Relaxed structures from a DFT study of AlHMe2 adsorbed on bare CoSi2(111), ending in a Si-Co-Si trilayer

They can include metastable forms and reference structures, such as a clean host or a free molecule. Learned potentials proposed many of the starting structures, and made any amorphous part.

A slab (AlC2Co27H7Si54), relaxed in r2SCAN+rVV10 with the first 27 atoms held:
91
Lattice="11.2586 0 0 -5.6293 9.7502 0 0 0 29" pbc="T T F"
Si 0 0 5
Si 3.753 0 5
Si 7.506 0 5
Si -1.876 3.25 5
Si 1.876 3.25 5
Si 5.629 3.25 5
Si -3.753 6.5 5
Si 0 6.5 5
Si 3.753 6.5 5
Co 0 2.167 5.766
Co 3.753 2.167 5.766
Co 7.506 2.167 5.766
Co -1.876 5.417 5.766
Co 1.876 5.417 5.766
Co 5.629 5.417 5.766
Co -3.753 8.667 5.766
Co 0 8.667 5.766
Co 3.753 8.667 5.766
Si 1.876 1.083 6.532
Si 5.629 1.083 6.532
Si 9.382 1.083 6.532
Si 0 4.333 6.532
Si 3.753 4.333 6.532
Si 7.506 4.333 6.532
Si -1.876 7.583 6.532
Si 1.876 7.583 6.532
Si 5.629 7.583 6.532
Si 0.002 2.16 8.046
Si 3.756 2.154 8.044
Si 7.511 2.16 8.046
Si -1.873 5.429 8.034
Si 1.874 5.416 8.041
Si 5.639 5.416 8.041
Si -3.747 8.655 8.04
Si 0.001 8.655 8.04
Si 3.757 8.656 8.039
Co 9.387 1.07 8.845
Co -0.007 4.339 8.832
Co 3.757 4.327 8.846
Co 7.521 4.339 8.832
Co -1.872 7.583 8.839
Co 1.881 7.575 8.844
Co 5.634 7.575 8.845
Co 1.884 1.071 8.856
Co 5.63 1.073 8.856
Si -1.872 3.242 9.618
Si 1.872 3.25 9.568
Si 5.642 3.251 9.569
Si -3.744 6.502 9.642
Si 0 6.502 9.642
Si 3.757 6.501 9.63
Si 1.881 9.739 9.63
Si 5.634 9.739 9.632
Si -1.872 9.741 9.655
Si 9.391 1.062 11.137
Si -0.011 4.34 11.12
Si 7.534 4.34 11.121
Si -1.869 7.574 11.125
Si 1.888 7.564 11.134
Si 5.636 7.564 11.134
Si 1.893 1.054 11.162
Si 5.63 1.054 11.162
Si 3.762 4.336 11.152
Co 1.867 3.245 11.833
Co 5.653 3.245 11.834
Co -1.869 3.245 11.913
Co -3.736 6.493 11.947
Co -0.003 6.493 11.947
Co 3.76 6.484 11.933
Co -5.616 9.727 11.931
Co 1.877 9.727 11.928
Co -1.87 9.722 12
Si -0.006 2.158 12.529
Si 7.521 2.158 12.527
Si 3.758 2.183 12.557
Si -1.872 5.405 12.604
Si 1.869 5.41 12.555
Si 5.647 5.41 12.554
Si -3.746 8.641 12.581
Si 0.003 8.642 12.58
Si 3.757 8.659 12.591
H 3.757 2.314 14.099
Al 3.762 0.318 14.487
H 1.238 0.725 15.076
H 6.29 0.722 15.069
C 2.113 0.284 15.559
C 5.413 0.293 15.557
H -3.787 9.01 15.834
H 0.049 9.02 15.844
H 2.299 0.828 16.491
H 5.228 0.848 16.482

A slab (AlC2Co27H7Si54), relaxed in r2SCAN+rVV10 with the first 27 atoms held:
91
Lattice="11.2586 0 0 -5.6293 9.7502 0 0 0 29" pbc="T T F"
Si 0 0 5
Si 3.753 0 5
Si 7.506 0 5
Si -1.876 3.25 5
Si 1.876 3.25 5
Si 5.629 3.25 5
Si -3.753 6.5 5
Si 0 6.5 5
Si 3.753 6.5 5
Co 0 2.167 5.766
Co 3.753 2.167 5.766
Co 7.506 2.167 5.766
Co -1.876 5.417 5.766
Co 1.876 5.417 5.766
Co 5.629 5.417 5.766
Co -3.753 8.667 5.766
Co 0 8.667 5.766
Co 3.753 8.667 5.766
Si 1.876 1.083 6.532
Si 5.629 1.083 6.532
Si 9.382 1.083 6.532
Si 0 4.333 6.532
Si 3.753 4.333 6.532
Si 7.506 4.333 6.532
Si -1.876 7.583 6.532
Si 1.876 7.583 6.532
Si 5.629 7.583 6.532
Si -0.004 2.159 8.031
Si 3.745 2.167 8.016
Si 7.516 2.171 8.018
Si 1.885 5.411 8.033
Si 5.622 5.412 8.023
Si -3.755 8.675 8.036
Si 0.01 8.66 8.03
Si 3.751 8.662 8.03
Si -1.867 5.407 8.059
Co 5.636 1.089 8.817
Co 9.372 1.085 8.841
Co 5.632 7.572 8.835
Co 1.88 1.098 8.864
Co 0.033 4.309 8.885
Co 3.753 4.317 8.865
Co 7.489 4.321 8.878
Co -1.87 7.606 8.861
Co 1.88 7.576 8.852
Si 3.752 0.012 9.637
Si -1.869 3.254 9.648
Si 5.622 3.256 9.64
Si -3.739 6.502 9.629
Si -0.006 6.491 9.635
Si 3.754 6.498 9.644
Si 1.887 9.738 9.631
Si 5.627 9.748 9.624
Si 1.896 3.234 9.707
Si 5.636 1.123 10.986
Si 9.36 1.048 11.116
Si 1.866 1.07 11.135
Si 3.753 4.319 11.101
Si 1.903 7.595 11.131
Si 5.621 7.603 11.107
Si 0.069 4.276 11.182
Si 7.458 4.302 11.164
Si -1.88 7.645 11.151
Co -3.734 6.494 11.924
Co -0.019 6.463 11.935
Co 5.612 9.745 11.919
Co 7.447 0.027 11.98
Co 3.813 0.128 11.996
Co -1.866 3.263 11.954
Co 3.761 6.461 11.969
Co 5.471 3.144 12.18
Co 2.06 3.152 12.217
Si -0.043 2.134 12.541
Si 7.603 2.187 12.607
Si -1.886 5.416 12.56
Si 1.831 5.467 12.552
Si 5.68 5.495 12.559
Si 0.01 8.525 12.596
Si -3.756 8.661 12.551
Si 3.743 8.657 12.573
Si 5.593 1.017 13.365
H 5.586 3.918 13.535
Al 3.619 4.126 13.794
H 1.978 1.391 14.085
C 2.255 2.435 14.227
H 3.215 2.319 14.766
H 1.564 2.89 14.939
C 3.959 4.702 15.631
H 4.558 5.614 15.657
H 3.015 4.909 16.144
H 4.484 3.932 16.206

A slab (AlC2Co27H7Si54), relaxed in r2SCAN+rVV10 with the first 27 atoms held:
91
Lattice="11.2586 0 0 -5.6293 9.7502 0 0 0 29" pbc="T T F"
Si 0 0 5
Si 3.753 0 5
Si 7.506 0 5
Si -1.876 3.25 5
Si 1.876 3.25 5
Si 5.629 3.25 5
Si -3.753 6.5 5
Si 0 6.5 5
Si 3.753 6.5 5
Co 0 2.167 5.766
Co 3.753 2.167 5.766
Co 7.506 2.167 5.766
Co -1.876 5.417 5.766
Co 1.876 5.417 5.766
Co 5.629 5.417 5.766
Co -3.753 8.667 5.766
Co 0 8.667 5.766
Co 3.753 8.667 5.766
Si 1.876 1.083 6.532
Si 5.629 1.083 6.532
Si 9.382 1.083 6.532
Si 0 4.333 6.532
Si 3.753 4.333 6.532
Si 7.506 4.333 6.532
Si -1.876 7.583 6.532
Si 1.876 7.583 6.532
Si 5.629 7.583 6.532
Si -0.016 2.176 8.046
Si 3.774 2.173 8.043
Si 7.509 2.17 8.031
Si -1.885 5.411 8.025
Si 1.875 5.435 8.033
Si 5.636 5.417 8.034
Si -3.744 8.625 8.05
Si -0.001 8.667 8.027
Si 3.752 8.664 8.032
Co 1.885 1.069 8.812
Co 5.643 1.084 8.848
Co 9.376 1.083 8.846
Co 7.507 4.332 8.839
Co 1.872 7.588 8.835
Co -0.003 4.359 8.876
Co 3.753 4.354 8.87
Co -1.85 7.553 8.868
Co 5.62 7.564 8.853
Si 1.875 3.246 9.501
Si 5.637 3.253 9.632
Si 9.378 3.252 9.637
Si 7.509 6.492 9.649
Si -1.864 9.735 9.606
Si 5.629 9.737 9.604
Si 7.511 0.007 9.653
Si 0.02 6.501 9.696
Si 3.747 6.507 9.681
Si 1.867 7.608 11.047
Si 1.896 1.02 11.091
Si 5.668 1.086 11.131
Si 9.368 1.088 11.131
Si 7.491 4.322 11.121
Si 5.615 7.553 11.146
Si 0.02 4.383 11.189
Si 3.763 4.392 11.186
Si -1.841 7.54 11.159
Co 1.891 3.188 11.737
Co -1.867 3.277 11.932
Co 5.626 3.263 11.933
Co -3.741 6.491 11.948
Co -5.594 9.746 11.896
Co -1.883 9.722 11.9
Co 1.892 9.718 12.014
Co 3.663 6.549 12.054
Co 0.116 6.53 12.165
Si -0.012 2.141 12.457
Si 3.78 2.123 12.467
Si 7.514 2.179 12.599
Si -1.893 5.415 12.615
Si 5.622 5.436 12.611
Si -3.751 8.655 12.574
Si 3.866 8.742 12.592
Si -0.059 8.762 12.582
Si 1.93 5.211 12.805
H -0.599 6.112 13.511
Al 1.931 7.69 13.747
C 1.934 4.501 14.581
H 1.08 3.838 14.732
H 2.852 3.932 14.745
H 1.886 5.301 15.32
C 1.827 7.792 15.697
H 1.815 8.849 15.977
H 0.919 7.332 16.091
H 2.689 7.328 16.181

A slab (AlC2Co27H7Si54), relaxed in r2SCAN+rVV10 with the first 27 atoms held:
91
Lattice="11.2586 0 0 -5.6293 9.7502 0 0 0 29" pbc="T T F"
Si 0 0 5
Si 3.753 0 5
Si 7.506 0 5
Si -1.876 3.25 5
Si 1.876 3.25 5
Si 5.629 3.25 5
Si -3.753 6.5 5
Si 0 6.5 5
Si 3.753 6.5 5
Co 0 2.167 5.766
Co 3.753 2.167 5.766
Co 7.506 2.167 5.766
Co -1.876 5.417 5.766
Co 1.876 5.417 5.766
Co 5.629 5.417 5.766
Co -3.753 8.667 5.766
Co 0 8.667 5.766
Co 3.753 8.667 5.766
Si 1.876 1.083 6.532
Si 5.629 1.083 6.532
Si 9.382 1.083 6.532
Si 0 4.333 6.532
Si 3.753 4.333 6.532
Si 7.506 4.333 6.532
Si -1.876 7.583 6.532
Si 1.876 7.583 6.532
Si 5.629 7.583 6.532
Si 0.007 2.187 8.048
Si 3.767 2.172 8.034
Si 7.5 2.17 8.035
Si -1.874 5.413 8.031
Si 1.881 5.414 8.038
Si 5.64 5.412 8.029
Si -3.727 8.647 8.046
Si 0.001 8.661 8.038
Si 3.737 8.653 8.05
Co 1.894 1.082 8.818
Co 5.629 1.084 8.825
Co 9.382 1.082 8.844
Co 3.762 4.335 8.83
Co 7.513 4.33 8.839
Co 5.634 7.578 8.836
Co 0.005 4.356 8.876
Co -1.85 7.562 8.868
Co 1.858 7.566 8.887
Si -5.618 9.748 9.538
Si 7.502 0.001 9.597
Si 5.639 3.246 9.621
Si -1.87 3.256 9.634
Si 1.889 3.251 9.593
Si -3.745 6.494 9.632
Si 3.757 6.496 9.609
Si -1.866 9.743 9.621
Si -0.002 6.496 9.722
Si 1.907 1.096 11.102
Si 5.639 1.088 11.103
Si 9.379 1.108 11.143
Si 3.808 4.304 11.106
Si 7.511 4.315 11.113
Si 5.613 7.561 11.128
Si 0.019 4.348 11.166
Si 1.868 7.536 11.189
Si -1.856 7.567 11.158
Co 0.02 0.01 11.801
Co 3.751 0.001 11.92
Co -1.86 3.25 11.947
Co 5.65 3.229 11.928
Co 1.915 3.257 11.878
Co 3.749 6.454 11.941
Co 7.491 6.513 11.93
Co 1.889 9.73 11.878
Co -0.032 6.504 12.144
Si 0.035 2.164 12.502
Si -3.756 8.684 12.511
Si 3.781 8.693 12.548
Si -0.007 8.77 12.543
Si 3.766 2.156 12.567
Si 7.513 2.152 12.576
Si -1.988 5.377 12.558
Si 1.911 5.366 12.629
Si 5.686 5.365 12.58
H -0.138 6.46 13.945
C 0.851 5.909 14.135
H 3.972 8.636 14.112
Al 4.067 6.639 14.166
H 0.534 5.02 14.683
H 1.369 6.61 14.793
C 3.98 6.468 16.094
H 3.759 5.434 16.372
H 4.941 6.733 16.542
H 3.219 7.115 16.534

A slab (AlC2Co27H7Si54), relaxed in r2SCAN+rVV10 with the first 27 atoms held:
91
Lattice="11.2586 0 0 -5.6293 9.7502 0 0 0 29" pbc="T T F"
Si 0 0 5
Si 3.753 0 5
Si 7.506 0 5
Si -1.876 3.25 5
Si 1.876 3.25 5
Si 5.629 3.25 5
Si -3.753 6.5 5
Si 0 6.5 5
Si 3.753 6.5 5
Co 0 2.167 5.766
Co 3.753 2.167 5.766
Co 7.506 2.167 5.766
Co -1.876 5.417 5.766
Co 1.876 5.417 5.766
Co 5.629 5.417 5.766
Co -3.753 8.667 5.766
Co 0 8.667 5.766
Co 3.753 8.667 5.766
Si 1.876 1.083 6.532
Si 5.629 1.083 6.532
Si 9.382 1.083 6.532
Si 0 4.333 6.532
Si 3.753 4.333 6.532
Si 7.506 4.333 6.532
Si -1.876 7.583 6.532
Si 1.876 7.583 6.532
Si 5.629 7.583 6.532
Si -0.007 2.188 8.045
Si 3.757 2.171 8.046
Si 7.518 2.168 8.035
Si -1.873 5.413 8.031
Si 1.881 5.425 8.034
Si 5.634 5.416 8.031
Si -3.742 8.646 8.045
Si 0.011 8.658 8.04
Si 3.741 8.652 8.043
Co 1.869 1.079 8.826
Co 5.642 1.073 8.845
Co 9.386 1.077 8.833
Co 3.758 4.341 8.832
Co 7.51 4.335 8.829
Co 5.631 7.576 8.841
Co 0.007 4.362 8.856
Co -1.849 7.564 8.873
Co 1.861 7.573 8.881
Si -1.869 3.251 9.615
Si 1.881 3.252 9.615
Si 5.633 3.256 9.61
Si -3.751 6.498 9.631
Si 3.754 6.503 9.648
Si -1.876 9.748 9.565
Si 1.887 9.744 9.65
Si 5.627 9.743 9.63
Si 0.011 6.495 9.727
Si 1.88 1.07 11.118
Si 5.663 1.123 11.134
Si 9.382 1.065 11.121
Si 0.02 4.346 11.148
Si 3.772 4.336 11.114
Si 7.507 4.336 11.104
Si 5.638 7.57 11.131
Si -1.844 7.569 11.168
Si 1.857 7.597 11.177
Co 3.788 0.006 11.841
Co -1.848 3.231 11.896
Co 1.883 3.229 11.907
Co 5.64 3.27 11.908
Co -3.739 6.503 11.931
Co -5.628 9.747 11.932
Co 7.508 0.009 11.995
Co 3.748 6.514 11.95
Co 0.003 6.455 12.136
Si 3.759 2.176 12.533
Si -1.96 5.334 12.544
Si -3.748 8.68 12.542
Si 0.015 2.15 12.568
Si 7.528 2.235 12.557
Si 1.968 5.339 12.566
Si 5.629 5.431 12.602
Si 0.001 8.718 12.64
Si 3.769 8.67 12.583
H -0.118 6.389 13.942
C -0.075 7.518 14.125
Al 7.329 0.456 14.424
H -0.996 7.711 14.677
H 0.8 7.617 14.771
H 5.816 0.61 14.942
H 9.715 0.502 15.41
C 8.728 0.197 15.766
H 3.177 8.893 16.056
H 8.498 0.764 16.672

A slab (AlC2Co27H7Si54), relaxed in r2SCAN+rVV10 with the first 27 atoms held:
91
Lattice="11.2586 0 0 -5.6293 9.7502 0 0 0 29" pbc="T T F"
Si 0 0 5
Si 3.753 0 5
Si 7.506 0 5
Si -1.876 3.25 5
Si 1.876 3.25 5
Si 5.629 3.25 5
Si -3.753 6.5 5
Si 0 6.5 5
Si 3.753 6.5 5
Co 0 2.167 5.766
Co 3.753 2.167 5.766
Co 7.506 2.167 5.766
Co -1.876 5.417 5.766
Co 1.876 5.417 5.766
Co 5.629 5.417 5.766
Co -3.753 8.667 5.766
Co 0 8.667 5.766
Co 3.753 8.667 5.766
Si 1.876 1.083 6.532
Si 5.629 1.083 6.532
Si 9.382 1.083 6.532
Si 0 4.333 6.532
Si 3.753 4.333 6.532
Si 7.506 4.333 6.532
Si -1.876 7.583 6.532
Si 1.876 7.583 6.532
Si 5.629 7.583 6.532
Si 0.001 2.155 8.04
Si 3.757 2.156 8.039
Si 7.512 2.155 8.04
Si -1.873 5.404 8.044
Si 1.882 5.41 8.047
Si 5.632 5.41 8.046
Si -3.755 8.666 8.041
Si 0.01 8.666 8.041
Si 3.757 8.679 8.034
Co 1.881 1.075 8.844
Co 5.634 1.075 8.845
Co 9.386 1.083 8.839
Co 3.758 4.32 8.845
Co -1.872 7.577 8.846
Co 1.892 7.589 8.832
Co 5.622 7.589 8.832
Co 0.001 4.322 8.856
Co 7.513 4.321 8.856
Si 0 0.001 9.642
Si 3.757 0 9.63
Si 7.515 0.001 9.642
Si 1.881 3.238 9.63
Si 5.634 3.238 9.632
Si 0.013 6.5 9.57
Si 3.757 6.492 9.618
Si 7.501 6.5 9.568
Si 9.387 3.24 9.655
Si 1.888 1.063 11.134
Si 5.636 1.063 11.134
Si 9.39 1.073 11.125
Si 3.762 4.311 11.137
Si 1.904 7.59 11.121
Si 5.618 7.589 11.12
Si 0 4.303 11.162
Si 7.523 4.303 11.162
Si -1.868 7.586 11.152
Co 0.023 6.495 11.835
Co 7.496 6.495 11.833
Co 1.877 3.226 11.928
Co 5.643 3.227 11.931
Co 3.76 6.495 11.913
Co -1.869 9.734 11.933
Co 1.893 9.743 11.947
Co 5.627 9.743 11.947
Co 9.389 3.221 11.999
Si 1.892 5.407 12.526
Si 5.623 5.408 12.529
Si 0.003 2.141 12.58
Si 7.513 2.14 12.58
Si 3.757 2.158 12.591
Si -1.871 5.432 12.558
Si -3.76 8.66 12.555
Si 0.017 8.66 12.555
Si 3.758 8.655 12.604
H -1.875 5.562 14.1
Al -1.863 3.566 14.487
H 6.867 3.946 15.079
H 0.662 3.985 15.068
C -0.212 3.549 15.555
C 7.748 3.518 15.561
H 0.06 2.526 15.839
H 7.491 2.49 15.838
H -0.399 4.1 16.483
H 7.93 4.065 16.492

A slab (AlC2Co27H7Si54), relaxed in r2SCAN+rVV10 with the first 27 atoms held:
91
Lattice="11.2586 0 0 -5.6293 9.7502 0 0 0 29" pbc="T T F"
Si 0 0 5
Si 3.753 0 5
Si 7.506 0 5
Si -1.876 3.25 5
Si 1.876 3.25 5
Si 5.629 3.25 5
Si -3.753 6.5 5
Si 0 6.5 5
Si 3.753 6.5 5
Co 0 2.167 5.766
Co 3.753 2.167 5.766
Co 7.506 2.167 5.766
Co -1.876 5.417 5.766
Co 1.876 5.417 5.766
Co 5.629 5.417 5.766
Co -3.753 8.667 5.766
Co 0 8.667 5.766
Co 3.753 8.667 5.766
Si 1.876 1.083 6.532
Si 5.629 1.083 6.532
Si 9.382 1.083 6.532
Si 0 4.333 6.532
Si 3.753 4.333 6.532
Si 7.506 4.333 6.532
Si -1.876 7.583 6.532
Si 1.876 7.583 6.532
Si 5.629 7.583 6.532
Si 0.003 2.164 8.041
Si 3.76 2.164 8.04
Si 7.511 2.163 8.04
Si -1.871 5.411 8.042
Si 1.882 5.412 8.041
Si 5.634 5.411 8.042
Si -3.748 8.665 8.044
Si 0.007 8.665 8.042
Si 3.756 8.665 8.042
Co 1.881 1.083 8.842
Co 5.636 1.081 8.844
Co 9.385 1.081 8.844
Co 0.005 4.329 8.845
Co 3.758 4.329 8.845
Co 7.511 4.327 8.843
Co -1.87 7.58 8.843
Co 1.882 7.58 8.844
Co 5.633 7.58 8.843
Si -1.872 3.247 9.638
Si 1.881 3.248 9.639
Si 5.634 3.246 9.639
Si -3.749 6.495 9.628
Si 0.006 6.496 9.634
Si 3.756 6.496 9.634
Si -5.626 9.748 9.627
Si -1.872 9.748 9.628
Si 1.881 9.746 9.639
Si 1.886 1.081 11.136
Si 5.641 1.077 11.139
Si 9.389 1.078 11.139
Si 0.01 4.326 11.14
Si 3.763 4.326 11.14
Si 7.515 4.325 11.138
Si -1.865 7.576 11.14
Si 1.886 7.576 11.139
Si 5.638 7.576 11.14
Co -1.869 3.243 11.935
Co 1.885 3.245 11.936
Co 5.638 3.243 11.935
Co -3.744 6.493 11.92
Co 0.009 6.494 11.929
Co 3.762 6.494 11.928
Co -5.622 9.746 11.92
Co -1.867 9.746 11.92
Co 1.884 9.743 11.938
Si 0.005 2.162 12.589
Si 3.758 2.162 12.589
Si 7.511 2.162 12.595
Si -1.872 5.412 12.585
Si 1.882 5.414 12.59
Si 5.636 5.412 12.586
Si -3.748 8.664 12.568
Si 0.004 8.661 12.588
Si 3.759 8.661 12.587
H -2.111 7.437 15.144
H 5.847 7.447 15.147
H -1.672 9.096 15.515
H 5.418 9.108 15.519
C -2.045 8.165 15.958
C 5.788 8.174 15.961
H -1.278 7.828 16.66
H 5.019 7.842 16.665
Al -3.756 8.506 16.834
H -3.752 9.13 18.297

A slab (AlC2Co27H7Si54), relaxed in r2SCAN+rVV10 with the first 27 atoms held:
91
Lattice="11.2586 0 0 -5.6293 9.7502 0 0 0 29" pbc="T T F"
Si 0 0 5
Si 3.753 0 5
Si 7.506 0 5
Si -1.876 3.25 5
Si 1.876 3.25 5
Si 5.629 3.25 5
Si -3.753 6.5 5
Si 0 6.5 5
Si 3.753 6.5 5
Co 0 2.167 5.766
Co 3.753 2.167 5.766
Co 7.506 2.167 5.766
Co -1.876 5.417 5.766
Co 1.876 5.417 5.766
Co 5.629 5.417 5.766
Co -3.753 8.667 5.766
Co 0 8.667 5.766
Co 3.753 8.667 5.766
Si 1.876 1.083 6.532
Si 5.629 1.083 6.532
Si 9.382 1.083 6.532
Si 0 4.333 6.532
Si 3.753 4.333 6.532
Si 7.506 4.333 6.532
Si -1.876 7.583 6.532
Si 1.876 7.583 6.532
Si 5.629 7.583 6.532
Si -0.006 2.159 8.049
Si 3.77 2.168 8.047
Si 7.506 2.159 8.03
Si -1.868 5.419 8.039
Si 1.883 5.43 8.037
Si 5.622 5.419 8.036
Si -3.754 8.658 8.042
Si 0.007 8.672 8.03
Si 3.753 8.666 8.015
Co 1.886 1.075 8.826
Co 7.507 4.329 8.841
Co 1.889 7.603 8.824
Co 5.61 7.583 8.844
Co 5.649 1.077 8.876
Co 9.368 1.06 8.857
Co 0.007 4.339 8.857
Co 3.756 4.341 8.857
Co -1.865 7.58 8.861
Si 0.009 0 9.626
Si 3.756 0.001 9.641
Si 1.883 3.239 9.63
Si 9.384 3.243 9.566
Si 5.629 3.25 9.641
Si 0.015 6.502 9.636
Si 7.501 6.499 9.559
Si 7.507 0.002 9.677
Si 3.751 6.496 9.661
Si 1.901 7.624 11.036
Si 9.368 1.05 11.139
Si 1.887 1.07 11.11
Si 3.76 4.341 11.148
Si 7.519 4.366 11.14
Si 5.597 7.575 11.126
Si 5.655 1.077 11.165
Si 0.005 4.354 11.168
Si -1.84 7.554 11.168
Co 9.378 3.221 11.826
Co 7.489 6.525 11.822
Co 0.014 0.007 11.927
Co 3.75 0.008 11.945
Co 1.884 3.21 11.928
Co 5.65 3.255 11.942
Co 0.108 6.538 11.951
Co 3.687 6.527 12.025
Co 1.89 9.682 12.152
Si 0.001 2.164 12.532
Si 7.519 2.199 12.545
Si 5.619 5.434 12.543
Si -3.754 8.675 12.542
Si 3.76 2.171 12.578
Si 1.879 5.282 12.604
Si -1.861 5.42 12.601
Si -0.096 8.675 12.591
Si 3.874 8.681 12.613
H 7.528 0.794 13.488
Al 1.881 7.521 13.767
C -1.948 5.396 14.492
H 8.402 4.889 14.82
H -1.077 4.868 14.885
H -1.948 6.421 14.868
C 1.851 7.62 15.717
H 1.305 6.771 16.137
H 2.864 7.604 16.124
H 1.363 8.537 16.055

The free adsorbate (AlC2H7), relaxed in r2SCAN+rVV10:
10
AlC2H7
Al 0.002 0.337 0.604
H 0.005 1.138 1.979
C 1.71 -0.129 -0.208
H 2.27 0.775 -0.473
H 1.619 -0.734 -1.112
H 2.349 -0.673 0.495
C -1.712 -0.119 -0.205
H -1.625 -0.721 -1.111
H -2.35 -0.663 0.498
H -2.268 0.788 -0.466

A slab (AlC2Co27H7Si54), relaxed in rev-vdW-DF2 with the first 27 atoms held:
91
Lattice="11.3464 0 0 -5.6732 9.8263 0 0 0 29.2262" pbc="T T F"
Si 0 0 5.039
Si 3.782 0 5.039
Si 7.564 0 5.039
Si -1.891 3.275 5.039
Si 1.891 3.275 5.039
Si 5.673 3.275 5.039
Si -3.782 6.551 5.039
Si 0 6.551 5.039
Si 3.782 6.551 5.039
Co 0 2.184 5.811
Co 3.782 2.184 5.811
Co 7.565 2.184 5.811
Co -1.891 5.459 5.811
Co 1.891 5.459 5.811
Co 5.673 5.459 5.811
Co -3.782 8.735 5.811
Co 0 8.735 5.811
Co 3.782 8.735 5.811
Si 1.891 1.091 6.583
Si 5.673 1.091 6.583
Si 9.455 1.091 6.583
Si 0 4.367 6.583
Si 3.782 4.367 6.583
Si 7.564 4.367 6.583
Si -1.891 7.642 6.583
Si 1.891 7.642 6.583
Si 5.673 7.642 6.583
Si 0 2.177 8.109
Si 3.785 2.17 8.108
Si 7.57 2.177 8.109
Si -1.888 5.476 8.094
Si 1.885 5.46 8.102
Si 5.685 5.46 8.102
Si -3.777 8.721 8.101
Si 0.001 8.721 8.101
Si 3.785 8.723 8.1
Co 1.897 1.077 8.929
Co 5.674 1.078 8.929
Co 9.46 1.078 8.918
Co -0.012 4.375 8.902
Co 3.786 4.363 8.915
Co 7.584 4.375 8.902
Co -1.887 7.644 8.914
Co 1.895 7.634 8.917
Co 5.677 7.634 8.917
Si 1.884 3.276 9.642
Si 5.688 3.277 9.643
Si 9.459 3.265 9.709
Si -3.773 6.553 9.73
Si -0.001 6.553 9.73
Si 3.786 6.553 9.719
Si -1.887 9.817 9.746
Si 1.897 9.813 9.721
Si 5.676 9.813 9.722
Si 9.463 1.067 11.231
Si -0.014 4.373 11.21
Si 3.79 4.375 11.24
Si 7.594 4.373 11.211
Si -1.884 7.635 11.223
Si 1.903 7.62 11.226
Si 5.677 7.621 11.226
Si 1.905 1.058 11.255
Si 5.673 1.058 11.256
Co 1.88 3.269 11.919
Co 5.696 3.27 11.92
Co -1.885 3.269 12.022
Co 3.788 6.535 12.043
Co 1.891 9.8 12.036
Co 5.685 9.8 12.039
Co -3.766 6.541 12.052
Co -0.004 6.541 12.051
Co -1.886 9.8 12.115
Si -0.005 2.173 12.664
Si 3.786 2.209 12.665
Si 7.576 2.173 12.661
Si -1.888 5.445 12.739
Si 1.884 5.449 12.689
Si 5.688 5.449 12.689
Si -3.779 8.706 12.714
Si 0.004 8.707 12.715
Si 3.785 8.726 12.736
H 3.789 2.352 14.217
Al 3.789 0.345 14.616
H 1.255 0.775 15.177
H 6.331 0.765 15.178
C 2.123 0.324 15.681
C 5.454 0.335 15.685
H -3.835 9.121 15.954
H 0.051 9.134 15.982
H 2.302 0.875 16.62
H 5.275 0.907 16.611

A slab (AlC2Co27H7Si54), relaxed in vdW-DF2 with the first 27 atoms held:
91
Lattice="11.6053 0 0 -5.8027 10.0505 0 0 0 29.8932" pbc="T T F"
Si 0 0 5.154
Si 3.869 0 5.154
Si 7.737 0 5.154
Si -1.934 3.35 5.154
Si 1.934 3.35 5.154
Si 5.802 3.35 5.154
Si -3.869 6.7 5.154
Si 0 6.7 5.154
Si 3.869 6.7 5.154
Co 0 2.234 5.944
Co 3.869 2.234 5.944
Co 7.737 2.234 5.944
Co -1.934 5.584 5.944
Co 1.934 5.584 5.944
Co 5.802 5.584 5.944
Co -3.869 8.934 5.944
Co 0 8.934 5.944
Co 3.869 8.934 5.944
Si 1.934 1.116 6.733
Si 5.802 1.116 6.733
Si 9.671 1.116 6.733
Si 0 4.466 6.733
Si 3.869 4.466 6.733
Si 7.737 4.466 6.733
Si -1.934 7.817 6.733
Si 1.934 7.817 6.733
Si 5.802 7.817 6.733
Si 0.002 2.232 8.283
Si 3.877 2.232 8.283
Si 7.742 2.23 8.276
Si -1.931 5.577 8.282
Si 1.94 5.58 8.281
Si 5.81 5.577 8.282
Si -3.863 8.931 8.284
Si 0.007 8.932 8.283
Si 3.872 8.932 8.283
Co 1.939 1.118 9.124
Co 5.813 1.117 9.121
Co 9.671 1.117 9.121
Co 0.004 4.465 9.126
Co 3.875 4.465 9.126
Co 7.742 4.457 9.124
Co -1.927 7.812 9.126
Co 1.939 7.813 9.127
Co 5.805 7.812 9.125
Si 0.001 -0.001 9.947
Si 3.877 -0.001 9.947
Si -1.928 3.347 9.973
Si 1.94 3.35 9.965
Si 5.807 3.347 9.973
Si -3.864 6.693 9.951
Si 0.006 6.697 9.97
Si 3.872 6.697 9.97
Si 1.939 10.047 9.968
Si 1.946 1.109 11.506
Si 5.82 1.115 11.494
Si 9.678 1.114 11.494
Si 7.748 4.45 11.498
Si 0.009 4.46 11.502
Si 3.882 4.46 11.502
Si -1.924 7.809 11.506
Si 1.946 7.811 11.502
Si 5.816 7.809 11.505
Co 3.889 -0.001 12.293
Co -1.925 3.342 12.334
Co 1.945 3.346 12.32
Co 5.813 3.342 12.334
Co 0.009 6.694 12.328
Co 3.879 6.695 12.328
Co 7.747 6.68 12.298
Co -5.802 10.049 12.293
Co 1.945 10.049 12.326
Si -3.863 8.928 13.019
Si 0.011 8.929 13.044
Si 3.869 8.929 13.044
Si 0.01 2.231 13.054
Si 3.869 2.231 13.055
Si 7.742 2.229 13.065
Si -1.928 5.58 13.055
Si 1.94 5.581 13.055
Si 5.807 5.58 13.055
H 1.961 0.996 15.806
H -2.136 7.516 16.046
H 5.951 7.573 16.029
H -1.286 9.068 16.08
H 5.153 9.152 16.097
Al -3.864 9.47 16.053
C -2.163 8.531 16.454
C 6.015 8.58 16.454
H -2.045 8.436 17.541
H 5.904 8.469 17.54
